Relaxed surfaces of Zr3Os3GeP2 (P-62m)

Miller indices refer to the conventional cell with roughly a = 6.5 Å, c = 3.9 Å. A slab's termination, or an adsorbate's site, needn't be the most stable one. Unless it was free, the lattice is the bulk crystal's, which may come from another functional.

A (11-21) slab (5 Ge, 15 Os, 10 P and 15 Zr atoms), relaxed in r2SCAN with the first 15 atoms held:
45
Lattice="7.5591 0 0 -0.6778 7.5286 0 0 0 26.2381" pbc="T T F"
Zr 7.265 3.235 11.071
Zr 2.571 7.526 11.071
P 5.847 0.884 11.246
P 0.356 5.903 11.246
Os 2.412 2.639 12.501
Ge 4.136 4.525 12.495
Zr 0.503 0.55 12.844
Os 6.549 5.088 13.116
Os 4.48 6.979 13.116
Zr 5.317 2.26 13.569
Zr 1.774 5.498 13.569
P 3.102 0.637 13.743
P 0.356 3.146 13.743
Os 4.48 4.901 14.998
Ge 6.204 6.787 14.992
Ge 0.463 0.506 7.321
Os 5.641 6.171 7.884
Zr 3.413 3.734 8.117
P 6.059 3.85 8.344
P 3.291 6.379 8.344
Os 2.713 0.826 8.377
Os 0.579 2.776 8.377
Zr 5.516 1.21 8.555
Zr 0.711 5.603 8.555
Os 0.31 0.339 9.982
Ge 2.06 2.254 10.17
Zr 5.29 5.788 10.358
Os 4.522 2.869 10.589
Os 2.452 4.761 10.589
Zr 2.465 2.696 15.431
Os 7.261 1.72 15.726
Os 1.062 7.386 15.726
Zr 4.549 0.138 16.006
Zr -0.27 4.543 16.006
P 5.095 2.845 16.132
P 2.376 5.33 16.132
Os 6.428 7.033 17.535
Zr 4.39 4.803 17.842
Ge 1.22 1.335 17.947
Os 3.629 1.913 17.875
Os 1.58 3.786 17.875
Zr 6.272 2.293 18.367
Zr 1.721 6.453 18.367
P 7.012 4.9 18.655
P 4.251 7.423 18.655

A (20-21) slab (10 Ge, 30 Os, 20 P and 30 Zr atoms), relaxed in r2SCAN:
90
Lattice="6.4427 0 0 0 19.3552 0 0 0 26.3972" pbc="T T F"
Os 1.575 17.741 7.806
Ge 0.069 0.43 8.251
P 3.21 2.984 8.307
P 6.433 12.63 8.297
Zr 1.268 15.035 8.302
Zr 4.48 5.402 8.415
Ge 3.309 9.943 8.351
Zr 3.699 0.237 8.739
Os 5.539 2.751 8.828
Zr 0.576 9.968 8.775
Os 2.316 12.338 8.811
Os 5.716 17.207 8.814
Os 2.469 7.559 8.919
P 3.33 16.788 8.923
P 0.053 7.146 8.953
Zr 4.577 14.393 9.017
Zr 1.341 4.763 9.052
Os 4.86 11.294 9.747
Os 1.637 1.7 9.787
Zr 4.562 8.35 10.488
Zr 1.344 18.049 10.491
P 3.206 5.966 10.615
P 6.423 15.645 10.569
Os 5.645 0.697 10.811
Os 2.411 10.361 10.841
Os 2.405 15.285 10.812
Zr 3.711 3.265 10.94
Os 5.621 5.659 10.903
Zr 0.498 12.931 10.916
Ge 0.047 3.192 11.015
Ge 3.28 12.83 10.988
P 3.213 0.56 11.325
Zr 1.33 7.799 11.315
Zr 4.543 17.521 11.274
P 6.422 10.233 11.351
Os 4.834 14.535 12.008
Os 1.603 4.883 12.068
P 3.226 9.118 12.807
P 6.438 18.81 12.786
Zr 1.424 1.83 12.908
Zr 4.643 11.516 12.914
Ge 3.18 16.127 13.145
Os 5.618 4.049 13.198
Zr 3.69 6.454 13.218
Os 5.612 8.878 13.231
Os 2.391 13.721 13.166
Zr 0.469 16.145 13.179
Os 2.397 18.55 13.199
Ge 6.401 6.472 13.252
Zr 4.646 1.413 13.489
Zr 1.422 11.083 13.483
P 3.217 3.789 13.611
P 0.005 13.481 13.59
Os 4.825 17.716 14.329
Os 1.613 8.064 14.389
P 3.201 12.366 15.046
P 6.434 2.684 15.072
Zr 1.321 5.078 15.123
Zr 4.552 14.8 15.082
Ge 3.268 0.051 15.382
Ge 0.058 9.769 15.409
Zr 3.72 9.668 15.481
Os 2.4 16.94 15.494
Zr 0.49 19.334 15.457
Os 2.424 2.547 15.586
Os 5.627 7.314 15.585
Os 5.632 12.239 15.556
P 3.201 6.954 15.829
P 6.427 16.634 15.783
Zr 4.566 4.55 15.906
Zr 1.341 14.249 15.909
Os 4.859 1.544 16.61
Os 1.639 11.305 16.65
Zr 4.562 17.836 17.346
Zr 1.355 8.206 17.38
P 3.274 15.453 17.445
P 0.109 5.811 17.474
Os 5.69 15.04 17.478
Os 2.317 0.493 17.569
Os 2.494 5.392 17.583
Os 5.537 10.261 17.586
Zr 3.797 12.631 17.622
Zr 0.478 3.007 17.658
Ge 0.088 12.656 18.046
Zr 1.258 17.197 17.982
P 6.432 0.26 18.09
Ge 3.291 2.813 18.146
Zr 4.489 7.564 18.095
P 3.211 9.969 18.1
Os 4.796 4.858 18.592

A (10-11) slab (8 Ge, 24 Os, 16 P and 24 Zr atoms), relaxed in r2SCAN with the first 24 atoms held:
72
Lattice="7.5591 0 0 2.0679 11.6568 0 0 0 27.9034" pbc="T T F"
Zr 5.7 4.715 12.113
Zr 2.955 10.543 12.113
Os 1.046 5.825 12.339
Os 5.859 11.654 12.339
Zr 6.497 1.529 12.564
Zr 3.752 7.358 12.564
Os 1.722 1.706 13.149
Os 6.536 7.534 13.149
P 7.915 3.729 13.414
P 5.17 9.557 13.414
Ge 4.136 1.948 13.952
Zr 2.955 4.455 13.952
Ge 1.39 7.777 13.952
Zr 7.768 10.283 13.952
P 0.356 0.168 14.489
P 5.17 5.996 14.489
Os 5.859 3.655 14.754
Os 3.114 9.483 14.754
Zr 7.768 5.689 15.339
Zr 5.023 11.517 15.339
Os 5.859 0.971 15.565
Os 3.114 6.799 15.565
Zr 1.006 2.503 15.79
Zr 5.82 8.332 15.79
Ge 0.555 0.17 7.431
Zr 6.794 2.594 7.788
P 1.274 4.224 8.088
P 5.986 9.885 8.204
Os 1.912 1.936 8.597
Os 6.611 7.618 8.637
Zr 3.831 4.005 8.931
Zr 8.547 9.773 8.944
Os 6.57 4.921 9.125
Os 3.89 10.72 9.198
Zr 4.374 0.594 9.34
Zr 1.685 6.477 9.392
Os 7.153 0.735 9.819
Os 4.511 6.518 9.937
P 3.171 8.586 10.052
P 5.846 2.761 10.23
Zr 0.89 3.497 10.697
Ge 2.012 0.93 10.791
Ge 6.941 6.788 10.837
Zr 5.752 9.269 10.768
P 3.089 5.048 11.285
P 7.914 10.877 11.276
Os 3.759 2.683 11.465
Os 8.654 8.559 11.561
Os 3.756 2.673 16.335
Os 8.606 8.533 16.481
P 2.406 4.717 16.604
P 7.208 10.557 16.644
Ge 6.197 2.876 17.075
Zr 5.011 5.348 17.133
Ge 3.525 8.753 17.095
Zr 2.258 11.266 17.193
P 2.42 1.161 17.673
P 7.166 6.887 17.82
Os 7.96 4.555 17.986
Os 5.197 10.525 18.084
Zr 2.222 6.681 18.511
Zr 4.989 0.98 18.609
Os 5.078 7.724 18.7
Os 7.889 1.975 18.778
Zr 2.845 3.511 18.942
Zr 7.532 9.304 19.019
Os 2.762 9.466 19.249
Os 5.773 3.663 19.289
P 4.366 5.579 19.675
P 9.04 11.427 19.813
Zr 1.969 0.332 20.127
Ge 4.925 9.395 20.482

A (11-20) slab (4 Ge, 12 Os, 8 P and 12 Zr atoms), relaxed in r2SCAN with the first 15 atoms held:
36
Lattice="3.9536 0 0 0 11.1591 0 0 0 26.9504" pbc="T T F"
Os 1.977 5.58 10.954
Os 1.977 1.402 11.748
Os 1.977 9.757 11.748
Ge 0 0 12.557
P 1.977 3.72 12.557
P 1.977 7.439 12.557
Zr 0 5.58 13.008
Zr 0 2.4 13.943
Zr 0 8.759 13.943
Os 1.977 0 14.176
Os 1.977 4.178 14.969
Os 1.977 6.981 14.969
P 1.977 1.86 15.779
Ge 0 5.58 15.779
P 1.977 9.299 15.779
Zr 0 2.228 7.6
Zr 0 8.931 7.6
Os 1.977 0 7.871
Ge 0 5.58 8.272
Os 1.977 4.119 8.62
Os 1.977 7.041 8.62
P 1.977 1.881 9.403
P 1.977 9.278 9.403
Zr 0 0 9.837
Zr 0 3.362 10.641
Zr 0 7.797 10.641
Zr 0 0 16.244
Zr 0 3.149 17.216
Zr 0 8.011 17.216
Os 1.977 5.58 17.376
Os 1.977 1.358 18.106
Os 1.977 9.801 18.106
Ge 0 0 19.013
P 1.977 3.668 19.021
P 1.977 7.491 19.021
Zr 0 5.58 19.267
